Relaxed point defects in AlZn2SiPSe4 (C2221)

Each is one defect in a periodic cell, named by the atoms that it adds and removes. Nearby atoms may have rearranged, and its site needn't be the most stable one. Unless it was free, the lattice is the bulk crystal's, which may come from another functional.

Zn in place of one P atom (Al8P7Se32Si8Zn17, charge +3), relaxed in r2SCAN:
72
Lattice="11.0603 0 0 5.5301 0 10.6145 -2.7651 -13.8186 0" pbc="T T T"
P 4.073 -13.802 0.012
Se -1.268 -8.354 0.078
Se 4.257 -8.356 0.055
Se 6.857 -11.103 0.172
Se 1.348 -11.067 0.254
Zn 0.252 -0.949 0.817
Zn -0.087 -4.339 1.207
Si 2.804 -12.489 1.338
Al 2.777 -6.96 1.335
Al 8.284 -6.964 1.338
Zn 5.552 -4.138 1.342
Si 8.178 -12.412 1.447
Zn 8.187 -1.27 1.412
Zn 3.31 -1.555 1.57
Se 9.708 -11.092 2.459
Se 4.188 -11.046 2.453
Se 1.246 -2.482 2.519
Se 1.284 -8.361 2.592
Se 6.816 -8.389 2.59
P 6.915 -13.764 2.746
P 1.532 -13.722 2.747
Se 4.052 -5.47 2.721
Se 9.554 -5.469 2.749
Se 6.918 -2.729 2.882
Zn 0 -12.452 4.024
Zn 2.765 -9.716 3.999
Zn 8.298 -9.719 4.011
Al 5.527 -6.911 3.981
Al 11.075 -6.886 3.993
Si 5.559 -1.277 4.036
Zn 5.413 -12.404 4.056
Si 11.025 -1.21 4.063
Se 4.09 -2.71 5.068
Se 9.688 -2.727 5.093
Se 7.02 -5.478 5.216
Se 12.548 -5.42 5.21
P 9.635 -13.794 5.314
Se 4.244 -8.366 5.397
Se 9.796 -8.364 5.384
P 6.868 -0.012 5.358
Se 1.385 -11.073 5.537
Se 6.905 -11.11 5.515
Zn 5.487 -4.146 6.542
Si 2.765 -12.536 6.631
Si 8.314 -12.53 6.638
Al 2.759 -6.919 6.615
Al 8.305 -6.944 6.63
Zn 11.086 -4.089 6.639
Zn 13.787 -1.352 6.601
Zn 8.309 -1.339 6.636
Se 9.692 -11.101 7.776
P 1.393 -13.802 7.914
Se 4.115 -11.152 7.877
Se 6.827 -8.381 7.874
Se 12.348 -8.345 7.881
P 9.789 -0.06 7.939
Se 4.056 -5.451 8.018
Se 9.593 -5.45 8.011
Se 6.907 -2.766 8.116
Se 12.498 -2.73 8.169
Zn 5.876 -12.25 9.067
Si 5.387 -1.41 9.066
Al 5.531 -6.91 9.247
Zn 11.027 -12.516 9.278
Zn 8.303 -9.718 9.291
Zn 13.808 -9.664 9.317
Al 11.068 -6.872 9.276
Si 11.107 -1.299 9.296
Se 9.667 -2.771 10.358
Se 15.099 -2.723 10.419
Se 7.045 -5.491 10.494
Se 12.558 -5.465 10.557

Zn in place of one P atom (Al8P7Se32Si8Zn17, charge -1), relaxed in r2SCAN:
72
Lattice="11.0603 0 0 5.5301 0 10.6145 -2.7651 -13.8186 0" pbc="T T T"
Se -1.282 -8.36 0.045
Se 4.227 -8.338 0.042
Se 1.439 -11.074 0.244
Se 6.756 -10.987 0.232
Zn 3.065 -0.914 0.95
Al 2.752 -6.939 1.327
Al 8.32 -6.95 1.337
Zn -0.015 -3.962 1.277
Zn 5.561 -4.044 1.348
Zn 8.35 -1.293 1.308
Si 2.86 -12.489 1.36
Si 8.2 -12.414 1.4
Se 4.221 -11.057 2.529
Se 1.397 -2.335 2.487
Se 9.637 -10.981 2.561
Se 1.307 -8.368 2.624
Se 6.851 -8.364 2.62
P 1.531 -13.737 2.675
P 6.857 -13.706 2.71
Se 4.068 -5.478 2.701
Se 9.637 -5.455 2.689
Se 6.956 -2.691 2.851
Si 11.031 -1.173 3.876
Zn 0.007 -12.446 3.958
Zn 2.762 -9.794 4.029
Al 5.522 -6.914 3.971
Al 11.066 -6.879 3.984
Si 5.535 -1.281 3.976
Zn 5.455 -12.502 4.108
Zn 8.258 -9.752 4.105
Se 4.06 -2.725 4.989
Se 9.71 -2.686 5.029
P 9.583 -13.768 5.231
Se 6.995 -5.489 5.207
Se 12.547 -5.449 5.22
Se 4.249 -8.385 5.398
Se 9.775 -8.319 5.411
P 6.82 -0.05 5.377
Se 1.425 -11.136 5.587
Se 6.831 -11.093 5.615
Zn 5.479 -4.065 6.51
Zn 13.748 -1.318 6.496
Si 8.299 -12.542 6.631
Al 2.761 -6.946 6.619
Al 8.295 -6.903 6.649
Zn 11.062 -4.021 6.58
Si 2.743 -12.649 6.736
Zn 8.298 -1.375 6.652
Se 9.711 -11.13 7.763
Se 12.387 -8.373 7.91
Se 6.843 -8.341 7.912
P 4.089 -0.111 7.892
P 9.824 -0.079 7.939
Se 4.064 -5.476 7.972
Se 9.622 -5.438 8.009
Se 4.158 -11.485 8.144
Se 6.863 -2.838 8.052
Se 12.52 -2.758 8.085
Si 5.427 -1.4 9.205
Zn 11.115 -12.523 9.298
Zn 8.32 -9.787 9.268
Zn 13.813 -9.834 9.336
Al 5.529 -6.871 9.281
Al 11.079 -6.885 9.279
Si 11.153 -1.33 9.255
Zn 5.831 -12.889 9.658
Se 15.047 -2.83 10.372
Se 9.737 -2.743 10.381
Zn 3.805 -13.817 10.607
P 9.645 -13.816 10.612
Se 6.987 -5.456 10.574
Se 12.539 -5.484 10.575

Zn in place of one P atom (Al8P7Se32Si8Zn17, charge -3), relaxed in r2SCAN:
72
Lattice="11.0603 0 0 5.5301 0 10.6145 -2.7651 -13.8186 0" pbc="T T T"
Zn -1.423 -13.813 0.004
Se -1.302 -8.383 0.021
Se 4.226 -8.327 0.047
P 6.885 0 0.001
Se 1.433 -11.079 0.234
Se 6.779 -11.004 0.214
Si 2.803 -12.549 1.33
Si 8.328 -12.53 1.279
Al 8.309 -6.981 1.329
Al 2.755 -6.919 1.319
Zn 5.578 -3.969 1.301
Zn -0.04 -3.939 1.314
Zn 2.707 -1.253 1.342
Zn 8.375 -1.306 1.306
Se 4.204 -11.139 2.511
Se 9.664 -11.007 2.509
Se 6.831 -8.372 2.619
Se 1.324 -8.348 2.622
P 4.281 -0.038 2.638
P 6.953 -13.766 2.671
Se 9.607 -5.494 2.69
Se 4.089 -5.442 2.667
Se 1.368 -2.79 2.935
Se 6.979 -2.693 2.858
Zn -0.015 -12.521 3.845
Si 11.02 -1.276 3.937
Zn 2.765 -9.844 3.996
Zn 8.298 -9.797 4.043
Al 5.521 -6.883 3.953
Al 11.059 -6.885 3.989
Si 5.585 -1.243 3.997
Zn 5.526 -12.574 4.062
Se 4.129 -2.692 5.056
Se 9.619 -2.675 5.143
P 9.613 -13.815 5.201
Se 6.985 -5.484 5.233
Se 4.226 -8.353 5.338
Se 12.516 -5.47 5.275
Se 9.764 -8.332 5.4
P 6.849 -0.012 5.402
Se 1.327 -11.145 5.461
Se 6.896 -11.123 5.552
Si 8.339 -12.584 6.603
Al 2.757 -6.958 6.634
Al 8.294 -6.915 6.647
Zn 5.529 -4.008 6.576
Zn 11.052 -3.978 6.621
Zn 13.82 -1.242 6.553
Si 2.725 -12.546 6.661
Zn 8.284 -1.303 6.757
Se 9.731 -11.135 7.742
Se 4.119 -11.047 7.676
Se 6.863 -8.359 7.927
Se 12.358 -8.355 7.91
P 4.193 -0.045 7.936
P 7.02 -13.767 7.973
Se 4.08 -5.486 7.972
Se 9.606 -5.44 8.015
Se 6.901 -2.808 8.114
Se 12.483 -2.668 8.109
Zn 5.49 -12.536 9.317
Zn 11.13 -12.516 9.297
Zn 8.34 -9.851 9.294
Zn 13.784 -9.879 9.294
Al 5.527 -6.889 9.286
Al 11.069 -6.874 9.283
Si 5.56 -1.286 9.343
Si 11.076 -1.252 9.288
Se 15.083 -2.817 10.379
Se 9.708 -2.713 10.402
Se 6.958 -5.458 10.582
Se 12.544 -5.493 10.575

Zn in place of one P atom (Al8P7Se32Si8Zn17, charge +2, atomic moments summing to 0.6 μB), relaxed in r2SCAN:
72
Lattice="11.0603 0 0 5.5301 0 10.6145 -2.7651 -13.8186 0" pbc="T T T"
P 4.077 -13.816 0.017
Se -1.289 -8.353 0.071
Se 4.231 -8.357 0.062
Se 6.871 -11.108 0.218
Se 1.335 -11.094 0.251
Zn 0.737 -0.683 0.614
Zn -0.128 -4.219 1.187
Si 2.814 -12.496 1.341
Al 2.747 -6.955 1.332
Al 8.278 -6.962 1.346
Zn 5.554 -4.131 1.354
Zn 8.273 -1.283 1.37
Si 8.25 -12.417 1.49
Zn 3.356 -1.567 1.592
Se 4.175 -11.043 2.468
Se 9.697 -11.007 2.544
Se 1.229 -2.409 2.45
Se 1.274 -8.363 2.604
Se 6.806 -8.393 2.596
P 6.884 -13.73 2.741
Se 4.038 -5.475 2.716
Se 9.565 -5.465 2.731
P 1.533 -13.708 2.758
Se 6.924 -2.71 2.862
Zn -0.026 -12.44 4.028
Zn 2.742 -9.741 4.01
Al 5.508 -6.921 3.972
Al 11.056 -6.884 3.993
Si 5.565 -1.276 4.033
Si 11 -1.178 4.015
Zn 5.427 -12.43 4.061
Zn 8.264 -9.706 4.065
Se 4.065 -2.703 5.033
Se 9.696 -2.728 5.058
Se 6.996 -5.494 5.202
Se 12.54 -5.434 5.213
P 9.617 -13.8 5.308
Se 4.23 -8.378 5.393
Se 9.779 -8.342 5.409
P 6.858 -0.013 5.368
Se 1.381 -11.105 5.562
Se 6.872 -11.102 5.561
Zn 5.459 -4.14 6.507
Si 8.302 -12.535 6.639
Al 2.74 -6.941 6.619
Al 8.284 -6.926 6.642
Zn 11.073 -4.08 6.62
Zn 8.298 -1.373 6.62
Zn 13.796 -1.331 6.602
Si 2.753 -12.573 6.669
Se 9.687 -11.129 7.803
Se 4.11 -11.174 7.899
Se 6.812 -8.366 7.887
Se 12.34 -8.359 7.904
P 9.782 -0.087 7.931
P 4.183 -0.044 7.943
Se 4.04 -5.465 7.994
Se 9.587 -5.441 8.015
Se 6.905 -2.85 8.035
Se 12.483 -2.735 8.147
Zn 5.854 -12.304 9.079
Si 5.473 -1.456 9.124
Zn 11.079 -12.537 9.303
Zn 8.288 -9.73 9.29
Zn 13.784 -9.716 9.345
Al 5.512 -6.896 9.259
Al 11.047 -6.88 9.281
Si 11.112 -1.304 9.292
Se 9.661 -2.773 10.356
Se 15.063 -2.753 10.377
Se 7.004 -5.478 10.523
Se 12.538 -5.477 10.56

Zn in place of one P atom (Al8P7Se32Si8Zn17, charge -2, atomic moments summing to 0.5 μB), relaxed in r2SCAN:
72
Lattice="11.0603 0 0 5.5301 0 10.6145 -2.7651 -13.8186 0" pbc="T T T"
Se -1.303 -8.379 0.024
Se 4.231 -8.325 0.049
Zn 1.16 -0.002 0.006
Se 1.453 -11.068 0.238
Se 6.763 -10.995 0.222
Zn 2.931 -1.061 1.106
Si 8.254 -12.467 1.345
Al 8.314 -6.97 1.333
Al 2.749 -6.926 1.321
Zn 5.57 -4.01 1.332
Zn -0.029 -3.95 1.308
Zn 8.365 -1.29 1.305
Si 2.844 -12.512 1.355
Se 4.218 -11.084 2.526
Se 9.649 -10.995 2.529
Se 1.314 -8.356 2.624
Se 6.841 -8.372 2.623
P 1.533 -13.786 2.664
P 6.903 -13.734 2.698
Se 4.08 -5.465 2.685
Se 9.612 -5.475 2.691
Se 1.392 -2.606 2.758
Se 6.967 -2.684 2.852
Zn -0.015 -12.482 3.902
Si 11.027 -1.237 3.909
Zn 2.76 -9.81 4.02
Al 5.519 -6.905 3.968
Al 11.061 -6.877 3.984
Si 5.563 -1.261 3.993
Zn 5.491 -12.527 4.089
Zn 8.279 -9.781 4.071
Se 4.097 -2.715 5.016
Se 9.654 -2.686 5.086
P 9.594 -13.796 5.218
Se 6.981 -5.486 5.227
Se 12.536 -5.454 5.238
Se 4.24 -8.374 5.38
Se 9.767 -8.325 5.398
P 6.838 -0.028 5.389
Se 1.36 -11.134 5.516
Se 6.865 -11.102 5.587
Zn 5.5 -4.029 6.547
Zn 13.783 -1.293 6.516
Si 8.315 -12.562 6.617
Al 2.756 -6.949 6.623
Al 8.296 -6.908 6.647
Zn 11.056 -4.004 6.59
Si 2.731 -12.583 6.69
Zn 8.287 -1.349 6.7
Se 9.713 -11.134 7.76
Se 4.148 -11.248 7.875
Se 12.368 -8.36 7.905
Se 6.844 -8.342 7.915
P 4.136 -0.08 7.9
Se 4.072 -5.48 7.968
Se 9.612 -5.436 8.01
P 9.81 -0.03 7.954
Se 6.879 -2.82 8.089
Se 12.508 -2.726 8.092
Zn 11.127 -12.522 9.296
Zn 13.789 -9.866 9.3
Zn 8.332 -9.793 9.274
Al 5.522 -6.879 9.287
Al 11.072 -6.876 9.278
Si 5.481 -1.344 9.265
Si 11.126 -1.3 9.266
Zn 5.709 -12.75 9.544
Se 15.065 -2.821 10.378
Se 9.729 -2.734 10.386
P 9.647 -13.814 10.612
Se 6.968 -5.455 10.576
Se 12.539 -5.491 10.579

Zn in place of one Al atom (Al7P8Se32Si8Zn17, charge -1), relaxed in r2SCAN:
72
Lattice="11.0603 0 0 5.5301 0 10.6145 -2.7651 -13.8186 0" pbc="T T T"
P -1.456 -13.816 0.001
Se -1.229 -8.414 0.042
Se 4.224 -8.352 0.043
Se 1.361 -11.109 0.196
Se 6.901 -11.104 0.183
Si 2.767 -12.534 1.326
Si 8.292 -12.528 1.324
Zn 8.289 -6.977 1.321
Al 2.76 -6.939 1.326
Zn 5.54 -4.083 1.294
Zn 2.767 -1.298 1.326
Zn 8.296 -1.306 1.325
Zn -0.014 -4.08 1.363
Se 4.165 -11.103 2.456
Se 9.685 -11.107 2.467
Se 1.298 -8.352 2.607
Se 6.758 -8.415 2.61
Se 4.062 -5.471 2.707
Se 9.602 -5.443 2.732
P 4.221 0.001 2.653
P 9.748 0.001 2.65
Se 6.928 -2.711 2.842
Se 1.415 -2.699 2.853
Zn -0.007 -12.515 3.973
Zn 5.531 -12.512 3.976
Zn 2.765 -9.756 3.988
Zn 8.257 -9.73 3.967
Al 5.53 -6.925 3.968
Al 11.047 -6.847 3.963
Si 5.53 -1.291 3.977
Si 11.065 -1.28 3.976
Se 4.129 -2.719 5.111
Se 9.659 -2.699 5.11
Se 6.984 -5.473 5.238
Se 12.534 -5.456 5.269
P 6.844 -0.005 5.299
P 12.372 0 5.308
Se 4.213 -8.354 5.392
Se 9.777 -8.358 5.352
Se 1.359 -11.115 5.501
Se 6.897 -11.119 5.508
Si 2.763 -12.545 6.627
Si 8.296 -12.537 6.636
Al 8.304 -6.937 6.607
Zn 5.537 -4.07 6.636
Zn 11.065 -4.044 6.637
Zn 8.298 -1.301 6.635
Zn 13.828 -1.304 6.629
Al 2.749 -6.935 6.659
Se 4.158 -11.121 7.756
Se 9.698 -11.11 7.766
Se 6.84 -8.354 7.875
Se 12.341 -8.358 7.915
Se 4.072 -5.468 8.025
Se 9.579 -5.455 7.994
P 4.219 -0.006 7.96
P 9.751 0.001 7.964
Se 6.938 -2.712 8.157
Se 12.471 -2.699 8.16
Zn 5.524 -12.515 9.284
Zn 11.066 -12.514 9.288
Zn 8.285 -9.757 9.275
Zn 13.863 -9.728 9.297
Al 5.521 -6.922 9.298
Al 11.064 -6.849 9.301
Si 5.532 -1.287 9.29
Si 11.058 -1.283 9.291
Se 9.648 -2.7 10.416
Se 15.195 -2.71 10.421
Se 12.508 -5.441 10.528
Se 6.988 -5.47 10.561
P 12.374 0.001 10.613

Zn in place of one Si atom (Al8P8Se32Si7Zn17, charge -2), relaxed in r2SCAN:
72
Lattice="11.0603 0 0 5.5301 0 10.6145 -2.7651 -13.8186 0" pbc="T T T"
Se -1.315 -8.369 0.007
P 6.863 -0.001 0.001
Se 6.765 -10.957 0.124
Se 4.216 -8.348 0.055
Se 1.361 -11.138 0.174
Si 2.762 -12.557 1.323
Zn 8.295 -12.448 1.323
Al 8.297 -6.98 1.325
Al 2.757 -6.926 1.322
Zn -0.015 -4.004 1.329
Zn 5.545 -4.018 1.318
Zn 2.728 -1.287 1.284
Zn 8.337 -1.279 1.367
Se 4.164 -11.142 2.476
Se 9.824 -10.96 2.526
Se 6.852 -8.38 2.632
Se 1.306 -8.338 2.603
P 4.197 -0.003 2.648
Se 4.08 -5.461 2.691
Se 9.591 -5.481 2.688
P 9.733 -0.006 2.697
Se 1.386 -2.707 2.853
Se 6.927 -2.715 2.86
Zn -0.055 -12.471 3.941
Zn 5.538 -12.585 4.009
Zn 2.746 -9.817 3.975
Zn 8.365 -9.846 4.004
Al 5.539 -6.898 3.966
Al 11.052 -6.879 3.99
Si 5.512 -1.277 3.968
Si 10.997 -1.277 3.967
Se 9.649 -2.753 5.137
Se 4.093 -2.697 5.096
Se 12.522 -5.435 5.242
Se 4.22 -8.355 5.346
Se 6.977 -5.464 5.258
P 6.815 -0.021 5.326
P 12.357 -0.011 5.281
Se 9.754 -8.315 5.398
Se 1.369 -11.136 5.519
Se 6.879 -11.116 5.517
Si 8.296 -12.55 6.61
Al 2.76 -6.919 6.609
Zn 5.514 -4.01 6.606
Zn 8.29 -1.327 6.631
Zn 13.824 -1.259 6.635
Si 2.763 -12.55 6.66
Al 8.296 -6.91 6.652
Zn 11.067 -4.02 6.654
Se 4.181 -11.111 7.746
Se 9.689 -11.126 7.741
Se 6.838 -8.345 7.912
Se 12.367 -8.326 7.866
P 9.767 -0.021 7.935
Se 4.067 -5.457 7.99
Se 9.603 -5.446 8.038
P 4.227 -0.008 7.986
Se 6.934 -2.753 8.126
Se 12.495 -2.709 8.165
Zn 5.518 -12.581 9.254
Zn 11.106 -12.461 9.321
Zn 8.305 -9.815 9.282
Zn 13.76 -9.845 9.264
Al 5.518 -6.881 9.286
Al 11.066 -6.898 9.282
Si 5.593 -1.27 9.298
Si 11.083 -1.275 9.286
Se 9.679 -2.711 10.404
Se 15.198 -2.7 10.404
Se 6.974 -5.456 10.568
Se 12.526 -5.486 10.574
P 6.863 -0.007 10.571

Zn in place of one Si atom (Al8P8Se32Si7Zn17, charge -1, atomic moments summing to 0.6 μB), relaxed in r2SCAN:
72
Lattice="11.0603 0 0 5.5301 0 10.6145 -2.7651 -13.8186 0" pbc="T T T"
Se -1.317 -8.382 0.031
Se 6.757 -10.951 0.1
Se 4.209 -8.349 0.055
Se 1.331 -11.141 0.202
Zn 8.267 -12.453 1.235
Si 2.766 -12.557 1.327
Al 8.297 -6.964 1.322
Al 2.75 -6.929 1.324
Zn -0.01 -4.013 1.332
Zn 5.546 -4.027 1.319
Zn 2.737 -1.305 1.283
Zn 8.334 -1.291 1.34
Se 4.169 -11.135 2.473
Se 9.734 -11.059 2.601
Se 6.833 -8.368 2.61
Se 1.292 -8.349 2.608
P 4.211 -0.021 2.642
Se 4.075 -5.461 2.693
Se 9.587 -5.473 2.695
P 9.743 -0.014 2.687
Se 1.402 -2.714 2.855
Se 6.944 -2.716 2.856
Zn 5.552 -12.565 3.998
Zn 0.006 -12.511 3.98
Zn 2.756 -9.795 3.981
Zn 8.34 -9.735 4.019
Al 5.533 -6.891 3.97
Al 11.058 -6.864 3.989
Si 5.528 -1.287 3.97
Si 11.034 -1.28 3.966
Se 4.107 -2.707 5.089
Se 9.659 -2.736 5.123
Se 12.527 -5.426 5.241
Se 6.984 -5.463 5.251
P 6.833 -0.014 5.318
P 12.368 -0.013 5.3
Se 4.228 -8.353 5.357
Se 9.767 -8.303 5.409
Se 1.377 -11.126 5.524
Se 6.885 -11.106 5.499
Si 8.293 -12.543 6.618
Al 2.762 -6.912 6.609
Zn 5.518 -4.026 6.606
Zn 8.295 -1.328 6.628
Zn 13.833 -1.285 6.635
Si 2.774 -12.546 6.655
Al 8.289 -6.903 6.659
Zn 11.067 -4.021 6.652
Se 4.184 -11.109 7.762
Se 9.673 -11.121 7.758
Se 6.824 -8.346 7.91
Se 12.357 -8.318 7.861
P 9.761 -0.022 7.942
Se 4.067 -5.457 7.999
Se 9.596 -5.437 8.039
P 4.234 -0.013 7.969
Se 6.942 -2.758 8.118
Se 12.493 -2.712 8.166
Zn 5.517 -12.573 9.264
Zn 11.102 -12.472 9.304
Zn 8.278 -9.794 9.293
Zn 13.758 -9.796 9.252
Al 5.513 -6.886 9.295
Al 11.058 -6.89 9.283
Si 5.585 -1.292 9.277
Si 11.082 -1.281 9.288
Se 9.679 -2.718 10.404
Se 15.199 -2.71 10.402
P 9.626 -13.815 10.609
Se 6.974 -5.46 10.567
Se 12.527 -5.48 10.567
P 6.858 -0.04 10.567

Al in place of one Se atom (Al9P8Se31Si8Zn16, charge +1), relaxed in r2SCAN:
72
Lattice="11.0603 0 0 5.5301 0 10.6145 -2.7651 -13.8186 0" pbc="T T T"
P 4.008 -13.717 0.092
Se 6.951 -11.104 0.203
Al 0.906 -10.778 0.724
Al 2.795 -6.99 1.225
Si 8.362 -12.561 1.257
Al 8.276 -6.952 1.276
Zn 0.029 -4.011 1.308
Zn 5.539 -4.02 1.309
Zn 2.817 -1.301 1.349
Zn 8.273 -1.234 1.337
Si 2.67 -12.459 1.53
Se 9.915 -11.174 2.372
Se 4.256 -11.115 2.539
Se 1.355 -8.552 2.471
Se 6.828 -8.393 2.545
P 7.063 -13.797 2.642
Se 4.052 -5.512 2.637
Se 9.618 -5.506 2.644
Se 6.986 -2.747 2.844
P 4.262 -0.102 2.771
Se 1.444 -2.716 2.85
Zn 8.333 -9.725 3.931
Al 11.037 -6.964 3.894
Al 5.533 -6.89 3.938
Zn 5.569 -12.566 3.998
Zn 2.833 -9.855 4.035
Si 5.573 -1.378 4.04
Si 11.1 -1.286 3.979
Zn 0.071 -12.624 4.069
Se 9.665 -2.666 5.126
Se 7.005 -5.454 5.189
Se 12.492 -5.516 5.169
Se 4.138 -2.775 5.16
Se 9.8 -8.404 5.338
Se 4.219 -8.329 5.333
P 6.857 -0.028 5.328
P 12.385 -0.021 5.349
Se 6.98 -11.123 5.431
Se 1.33 -11.11 5.524
Si 2.756 -12.548 6.617
Al 2.748 -6.923 6.603
Al 8.308 -6.919 6.564
Zn 11.084 -4.02 6.616
Si 8.329 -12.524 6.654
Zn 5.564 -4.075 6.651
Zn 8.328 -1.259 6.696
Zn 13.861 -1.32 6.667
Se 4.157 -11.054 7.649
Se 6.752 -8.299 7.772
Se 9.616 -11.066 7.871
Se 12.351 -8.37 7.86
P 1.462 -13.795 7.988
P 6.992 -13.732 8.021
Se 9.6 -5.472 7.968
Se 4.014 -5.425 8.001
Se 6.968 -2.718 8.165
Se 12.46 -2.668 8.198
Zn 5.541 -12.294 9.219
Zn 7.958 -9.814 9.223
Zn 13.816 -9.793 9.217
Al 5.506 -6.851 9.219
Al 11.015 -6.943 9.239
Zn 11.031 -12.513 9.338
Si 5.588 -1.257 9.267
Si 11.066 -1.223 9.347
Se 9.658 -2.698 10.409
Se 15.222 -2.638 10.431
Se 6.985 -5.491 10.539
Se 12.469 -5.513 10.529
P 4.197 -13.774 10.574
Se 9.662 -8.484 10.554
Se 4.227 -8.365 10.601

Al in place of one Se atom (Al9P8Se31Si8Zn16, charge +3), relaxed in r2SCAN:
72
Lattice="11.0603 0 0 5.5301 0 10.6145 -2.7651 -13.8186 0" pbc="T T T"
P 3.932 -13.697 0.043
Se 4.31 -8.4 0.028
P 1.327 -0.061 0
Se 6.895 -11.111 0.197
Si 8.275 -12.588 1.243
Al 0.486 -10.225 1.192
Al 2.853 -6.913 1.224
Zn 5.57 -4.062 1.298
Zn -0.005 -4 1.296
Zn 2.787 -1.365 1.338
Zn 8.233 -1.23 1.315
Si 2.585 -12.392 1.381
Al 8.34 -7.005 1.362
Se 4.163 -11.089 2.423
Se 9.724 -11.188 2.538
P 7 -13.798 2.639
Se 1.439 -8.427 2.63
Se 6.837 -8.409 2.572
Se 4.078 -5.486 2.674
Se 9.636 -5.507 2.671
P 4.197 -0.025 2.659
Se 6.951 -2.704 2.823
Se 1.407 -2.739 2.852
Zn 5.517 -12.523 3.956
Al 5.562 -6.878 3.957
Al 11.039 -6.88 4.003
Si 5.537 -1.313 3.974
Si 11.057 -1.304 3.963
Zn 0.063 -12.641 4.091
Zn 2.9 -9.892 4.102
Zn 8.271 -9.673 4.053
Se 4.116 -2.732 5.095
Se 9.646 -2.719 5.093
Se 12.556 -5.488 5.214
Se 7.021 -5.43 5.201
P 6.84 -0.012 5.284
P 12.35 -0.041 5.326
Se 4.278 -8.35 5.358
Se 9.819 -8.381 5.391
Se 1.34 -11.112 5.524
Se 6.903 -11.109 5.466
Si 2.738 -12.579 6.602
Si 8.28 -12.541 6.605
Al 2.801 -6.937 6.62
Al 8.342 -6.868 6.576
Zn 5.544 -4.04 6.617
Zn 11.088 -4.013 6.617
Zn 8.288 -1.319 6.617
Zn 13.823 -1.339 6.643
Se 9.733 -11.163 7.74
Se 4.176 -11.106 7.661
Se 6.835 -8.361 7.77
Se 12.427 -8.376 7.91
P 6.991 -13.815 7.951
Se 4.097 -5.486 8.031
Se 9.64 -5.458 8.011
P 4.201 -0.009 7.962
Se 6.941 -2.728 8.16
Se 12.462 -2.697 8.197
Zn 8.581 -9.457 8.92
Zn 5.288 -12.726 9.022
Zn 13.811 -9.897 9.216
Al 5.632 -6.877 9.217
Zn 11.033 -12.571 9.319
Al 11.139 -6.868 9.256
Si 5.507 -1.318 9.258
Si 11.039 -1.274 9.316
Se 9.656 -2.742 10.408
Se 15.141 -2.686 10.415
Se 7.015 -5.466 10.542
Se 4.379 -8.523 10.593
Se 12.623 -5.518 10.567

Al in place of one Se atom (Al9P8Se31Si8Zn16, charge -1), loosely relaxed in r2SCAN:
72
Lattice="11.0603 0 0 5.5301 0 10.6145 -2.7651 -13.8186 0" pbc="T T T"
P 4.013 -13.773 0.048
Se 4.33 -8.284 0.024
Al 1.144 -11.053 0.132
Se 6.911 -11.106 0.183
Si 8.311 -12.572 1.264
Al 2.827 -6.935 1.287
Al 8.323 -6.942 1.29
Zn 0.007 -4.013 1.308
Zn 5.552 -4.013 1.316
Zn 2.769 -1.29 1.325
Zn 8.261 -1.266 1.313
Si 2.659 -12.491 1.414
Se 9.828 -11.161 2.352
Se 4.207 -11.131 2.517
P 6.994 -13.802 2.644
Se 1.364 -8.391 2.555
Se 6.877 -8.374 2.57
Se 4.093 -5.457 2.695
Se 9.639 -5.491 2.678
P 4.226 -0.075 2.721
Se 1.4 -2.701 2.859
Se 6.949 -2.716 2.861
Zn 8.387 -9.796 3.925
Al 5.565 -6.891 3.948
Al 11.103 -6.914 3.941
Zn 0.002 -12.584 4.001
Zn 5.531 -12.529 4.008
Zn 2.794 -9.826 3.999
Si 5.518 -1.335 4.02
Si 11.047 -1.27 3.982
Se 9.64 -2.702 5.099
Se 12.541 -5.466 5.22
Se 7.019 -5.431 5.19
Se 4.11 -2.755 5.152
P 9.571 -13.809 5.334
Se 9.81 -8.364 5.339
Se 4.252 -8.347 5.34
P 6.819 -0.024 5.324
Se 1.296 -11.111 5.491
Se 6.942 -11.093 5.457
Si 2.702 -12.555 6.61
Al 2.786 -6.931 6.604
Al 8.336 -6.89 6.569
Zn 5.547 -4.072 6.624
Zn 11.081 -4.004 6.601
Zn 13.801 -1.303 6.633
Si 8.276 -12.509 6.685
Zn 8.285 -1.291 6.668
Se 4.111 -11.134 7.677
Se 9.612 -11.065 7.849
Se 6.871 -8.273 7.814
Se 12.374 -8.33 7.878
P 6.921 -13.77 7.996
Se 4.061 -5.454 7.997
Se 9.623 -5.424 7.971
P 4.164 -0.002 7.97
Se 6.909 -2.731 8.165
Se 12.431 -2.673 8.17
Zn 13.834 -9.799 9.233
Al 5.566 -6.87 9.226
Zn 5.383 -12.461 9.329
Zn 10.991 -12.507 9.301
Al 11.109 -6.82 9.253
Si 5.456 -1.332 9.282
Si 11.025 -1.227 9.306
Zn 8.139 -9.637 9.477
Se 15.11 -2.755 10.422
Se 9.648 -2.709 10.413
Se 4.254 -8.355 10.604
Se 7.004 -5.467 10.559
Se 12.573 -5.423 10.554
P 6.789 -0.084 10.564
